Relaxed crystal structures

Hg4Te3S (P-4m2), relaxed in r2SCAN+rVV10:
{"group": "P-4m2", "cell": {"a": 4.521, "c": 12.639}, "sites": [["Hg", "2g", 0, 0.5, 0.1328], ["Hg", "2g", 0, 0.5, 0.6036], ["Te", "1a", 0, 0, 0], ["Te", "2f", 0.5, 0.5, 0.2648], ["S", "1d", 0, 0, 0.5]]}

Ag12HgS6 (R-3), relaxed in r2SCAN+rVV10:
{"group": "R-3", "cell": {"a": 8.009, "c": 20.664}, "sites": [["Ag", "18f", 0.0413, 0.2389, 0.1678], ["Ag", "18f", 0.0523, 0.2345, 0.6133], ["Hg", "3a", 0, 0, 0], ["S", "18f", 0.0243, 0.7458, 0.2604]]}

Hg5TeS4 (P3m1), relaxed in r2SCAN+rVV10:
{"group": "P3m1", "cell": {"a": 4.249, "c": 34.92}, "sites": [["Hg", "1a", 0, 0, 0], ["Hg", "1a", 0, 0, 0.1915], ["Hg", "1a", 0, 0, 0.3826], ["Hg", "1a", 0, 0, 0.5746], ["Hg", "1a", 0, 0, 0.7882], ["Hg", "1b", "1/3", "2/3", 0.0958], ["Hg", "1b", "1/3", "2/3", 0.2871], ["Hg", "1b", "1/3", "2/3", 0.4782], ["Hg", "1b", "1/3", "2/3", 0.6926], ["Hg", "1b", "1/3", "2/3", 0.9052], ["Te", "1a", 0, 0, 0.6558], ["Te", "1a", 0, 0, 0.8685], ["S", "1a", 0, 0, 0.0732], ["S", "1a", 0, 0, 0.2651], ["S", "1a", 0, 0, 0.4566], ["S", "1b", "1/3", "2/3", 0.1692], ["S", "1b", "1/3", "2/3", 0.3609], ["S", "1b", "1/3", "2/3", 0.5523], ["S", "1b", "1/3", "2/3", 0.7646], ["S", "1b", "1/3", "2/3", 0.9771]]}

Hg4SiS6 (Cc), relaxed in r2SCAN+rVV10:
{"group": "Cc", "cell": {"a": 12.347, "b": 7.133, "c": 12.325, "beta": 109.69}, "sites": [["Hg", "4a", 0, 0.056, 0], ["Hg", "4a", 0.1285, 0.3027, 0.3453], ["Hg", "4a", 0.3105, 0.3802, 0.6946], ["Hg", "4a", 0.3311, 0.095, 0.01], ["Si", "4a", 0.0596, 0.2361, 0.7561], ["S", "4a", 0.1036, 0.4755, 0.6743], ["S", "4a", 0.1324, 0.2762, 0.9377], ["S", "4a", 0.1332, 0.0035, 0.208], ["S", "4a", 0.3182, 0.2561, 0.505], ["S", "4a", 0.3785, 0.2564, 0.2091], ["S", "4a", 0.4396, 0.2581, 0.8855]]}
